Relaxed surfaces of Te2Cu2Co7Fe (P3m1)

Miller indices refer to the conventional cell with roughly a = 4.0 Å, c = 13.1 Å. A slab's termination, or an adsorbate's site, needn't be the most stable one. Unless it was free, the lattice is the bulk crystal's, which may come from another functional.

A (0001) slab (14 Co, 4 Cu, 2 Fe and 4 Te atoms), relaxed in RPBE with the first 16 atoms held:
24
Lattice="4.0344 0 0 -2.0172 3.4939 0 0 0 36.812" pbc="T T F"
Co 0 2.329 10.845
Fe 0 0 11.622
Co 2.017 1.165 12.378
Co 0 2.329 13.276
Co 0 0 14.007
Co 2.017 1.165 14.815
Cu 0 2.329 15.793
Te 0 0 16.837
Te 2.017 1.165 19.975
Cu 0 2.329 21.113
Co 0 0 22.129
Co 2.017 1.165 22.7
Co 0 2.329 23.69
Fe 0 0 24.467
Co 2.017 1.165 25.222
Co 0 2.329 26.121
Te 2.017 1.165 7.114
Cu 0 2.329 8.251
Co 0 0 9.267
Co 2.017 1.165 9.861
Co 0 0 26.872
Co 2.017 1.165 27.668
Cu 0 2.329 28.657
Te 0 0 29.713

A (0001) slab (14 Co, 4 Cu, 2 Fe and 4 Te atoms), relaxed in RPBE with the first 12 atoms held:
24
Lattice="4.0344 0 0 -2.0172 3.4939 0 0 0 36.812" pbc="T T F"
Te 2.017 1.165 5.864
Cu 0 2.329 7.001
Co 0 0 8.017
Co 2.017 1.165 8.611
Co 0 2.329 9.595
Fe 0 0 10.372
Co 2.017 1.165 11.128
Co 0 2.329 12.026
Co 0 0 12.757
Co 2.017 1.165 13.565
Cu 0 2.329 14.543
Te 0 0 15.587
Te 2.017 1.165 20.913
Cu 0 2.329 22.043
Co 0 0 23.06
Co 2.017 1.165 23.665
Co 0 2.329 24.633
Fe 0 0 25.417
Co 2.017 1.165 26.181
Co 0 2.329 27.071
Co 0 0 27.824
Co 2.017 1.165 28.622
Cu 0 2.329 29.61
Te 0 0 30.666

A (0001) slab with H added as an adsorbate (42 Co, 12 Cu, 6 Fe, 1 H and 12 Te atoms, net moment 3.4 μB), relaxed in RPBE with the first 36 atoms held:
73
Lattice="0 6.9877 0 -6.0515 3.4939 0 0 0 36.812" pbc="T T F"
Te 0 0 5.849
Te -2.017 3.494 5.849
Te -4.034 6.988 5.849
Cu -4.034 2.329 6.905
Cu 0 2.329 6.905
Cu -2.017 5.823 6.905
Co -2.017 1.165 7.894
Co -4.034 4.658 7.894
Co 0 4.658 7.894
Co 0 0 8.69
Co -2.017 3.494 8.69
Co -4.034 6.988 8.69
Co -4.034 2.329 9.441
Co 0 2.329 9.441
Co -2.017 5.823 9.441
Co -2.017 1.165 10.34
Co -4.034 4.658 10.34
Co 0 4.658 10.34
Fe 0 0 11.095
Fe -2.017 3.494 11.095
Fe -4.034 6.988 11.095
Co -4.034 2.329 11.872
Co 0 2.329 11.872
Co -2.017 5.823 11.872
Co -2.017 1.165 12.862
Co -4.034 4.658 12.862
Co 0 4.658 12.862
Co 0 0 13.433
Co -2.017 3.494 13.433
Co -4.034 6.988 13.433
Cu -4.034 2.329 14.449
Cu 0 2.329 14.449
Cu -2.017 5.823 14.449
Te -2.017 1.165 15.587
Te -4.034 4.658 15.587
Te 0 4.658 15.587
Te -5.986 3.456 20.747
Te -1.958 3.459 21.491
Te -3.975 6.953 21.491
Cu -4.146 2.393 22.225
Cu -5.993 5.586 22.213
Cu -1.782 5.891 22.213
Co -2.087 1.205 23.381
Co -3.849 4.705 23.377
Co -5.999 7.969 23.377
Co -5.992 3.459 23.532
Co -1.965 3.463 24.38
Co -3.982 6.958 24.38
Co -4.108 2.372 24.769
Co -5.999 5.641 24.759
Co -1.834 5.868 24.759
Co -2.096 1.21 25.804
Co -3.85 4.706 25.803
Co -6.001 7.969 25.803
Fe -5.998 3.463 25.933
Fe -1.968 3.462 26.824
Fe -3.983 6.961 26.824
Co -4.107 2.371 27.23
Co -5.997 5.657 27.218
Co -1.846 5.859 27.218
Co -2.102 1.214 28.299
Co -6.016 3.474 28.317
Co -3.849 4.715 28.298
Co -6.007 7.964 28.298
Co -1.975 3.466 29.33
Co -3.989 6.965 29.33
Cu -4.292 2.478 29.812
Cu -5.999 5.458 29.793
Cu -1.675 5.96 29.793
H -5.886 3.398 29.884
Te -2.223 1.284 31.053
Te -3.709 4.795 31.076
Te -6.008 7.802 31.076

A (0001) slab with H added as an adsorbate (42 Co, 12 Cu, 6 Fe, 1 H and 12 Te atoms, net moment 4.1 μB), relaxed in RPBE with the first 36 atoms held:
73
Lattice="0 6.9877 0 -6.0515 3.4939 0 0 0 36.812" pbc="T T F"
Te 0 0 5.849
Te -2.017 3.494 5.849
Te -4.034 6.988 5.849
Cu -4.034 2.329 6.905
Cu 0 2.329 6.905
Cu -2.017 5.823 6.905
Co -2.017 1.165 7.894
Co -4.034 4.658 7.894
Co 0 4.658 7.894
Co 0 0 8.69
Co -2.017 3.494 8.69
Co -4.034 6.988 8.69
Co -4.034 2.329 9.441
Co 0 2.329 9.441
Co -2.017 5.823 9.441
Co -2.017 1.165 10.34
Co -4.034 4.658 10.34
Co 0 4.658 10.34
Fe 0 0 11.095
Fe -2.017 3.494 11.095
Fe -4.034 6.988 11.095
Co -4.034 2.329 11.872
Co 0 2.329 11.872
Co -2.017 5.823 11.872
Co -2.017 1.165 12.862
Co -4.034 4.658 12.862
Co 0 4.658 12.862
Co 0 0 13.433
Co -2.017 3.494 13.433
Co -4.034 6.988 13.433
Cu -4.034 2.329 14.449
Cu 0 2.329 14.449
Cu -2.017 5.823 14.449
Te -2.017 1.165 15.587
Te -4.034 4.658 15.587
Te 0 4.658 15.587
Te -0.036 0.314 20.869
Te -4.067 7.301 20.872
Te -2.051 3.805 21.93
Cu -4.283 2.518 22.228
Cu -5.869 6.013 22.229
Cu -2.052 6.389 22.235
Co -0.032 0.318 23.496
Co -4.069 7.306 23.505
Co -0.173 4.898 23.649
Co -2.048 1.634 23.689
Co -3.929 4.895 23.652
Co -4.232 2.556 24.795
Co -2.05 3.811 24.798
Co -5.915 6.055 24.796
Co -2.052 6.334 24.807
Fe -0.033 0.326 25.919
Fe -4.063 7.317 25.938
Co -2.044 1.682 26.115
Co -3.898 4.892 26.063
Co -0.202 4.892 26.06
Co -4.219 2.589 27.252
Fe -2.051 3.821 27.335
Co -5.926 6.094 27.252
Co -2.054 6.32 27.285
Co -0.057 0.381 28.304
Co -4.045 7.361 28.338
Co -3.898 4.927 28.53
Co -0.196 4.925 28.52
Co -2.054 1.681 28.63
Cu -4.337 2.654 29.738
Cu -5.837 6.113 29.745
Cu -2.025 6.341 29.847
Co -2.038 3.728 29.878
Te -3.978 4.913 31.166
Te -0.07 4.899 31.171
Te -2.151 1.481 31.396
H -0.501 1.372 31.877

A (0001) slab (42 Co, 12 Cu, 6 Fe and 12 Te atoms, net moment 3.4 μB), relaxed in RPBE with the first 36 atoms held:
72
Lattice="0 6.9877 0 -6.0515 3.4939 0 0 0 36.812" pbc="T T F"
Te 0 0 5.849
Te -2.017 3.494 5.849
Te -4.034 6.988 5.849
Cu -4.034 2.329 6.905
Cu 0 2.329 6.905
Cu -2.017 5.823 6.905
Co -2.017 1.165 7.894
Co -4.034 4.658 7.894
Co 0 4.658 7.894
Co 0 0 8.69
Co -2.017 3.494 8.69
Co -4.034 6.988 8.69
Co -4.034 2.329 9.441
Co 0 2.329 9.441
Co -2.017 5.823 9.441
Co -2.017 1.165 10.34
Co -4.034 4.658 10.34
Co 0 4.658 10.34
Fe 0 0 11.095
Fe -2.017 3.494 11.095
Fe -4.034 6.988 11.095
Co -4.034 2.329 11.872
Co 0 2.329 11.872
Co -2.017 5.823 11.872
Co -2.017 1.165 12.862
Co -4.034 4.658 12.862
Co 0 4.658 12.862
Co 0 0 13.433
Co -2.017 3.494 13.433
Co -4.034 6.988 13.433
Cu -4.034 2.329 14.449
Cu 0 2.329 14.449
Cu -2.017 5.823 14.449
Te -2.017 1.165 15.587
Te -4.034 4.658 15.587
Te 0 4.658 15.587
Te -6.042 3.891 20.998
Te -4.025 7.384 20.998
Te -2.008 3.891 21.841
Cu -4.222 2.612 22.332
Cu -5.845 6.107 22.332
Cu -2.008 6.448 22.333
Co -2.008 1.742 23.638
Co -3.87 4.966 23.635
Co -0.146 4.967 23.635
Co -6.043 3.892 23.663
Co -4.025 7.385 23.663
Co -2.008 3.892 24.746
Co -4.205 2.624 24.878
Co -5.863 6.118 24.878
Co -2.008 6.427 24.88
Co -2.008 1.752 26.036
Co -3.863 4.963 26.034
Co -0.153 4.963 26.034
Fe -6.043 3.892 26.152
Fe -4.025 7.386 26.152
Fe -2.008 3.895 27.233
Co -4.177 2.64 27.356
Co -5.89 6.133 27.355
Co -2.008 6.399 27.357
Co -2.008 1.725 28.509
Co -3.886 4.978 28.507
Co -0.13 4.977 28.507
Co -6.042 3.893 28.551
Co -4.025 7.387 28.551
Co -2.008 3.892 29.732
Cu -4.19 2.633 29.9
Cu -5.877 6.128 29.9
Cu -2.008 6.414 29.903
Te -2.007 1.659 31.199
Te -3.944 5.01 31.196
Te -0.073 5.01 31.197
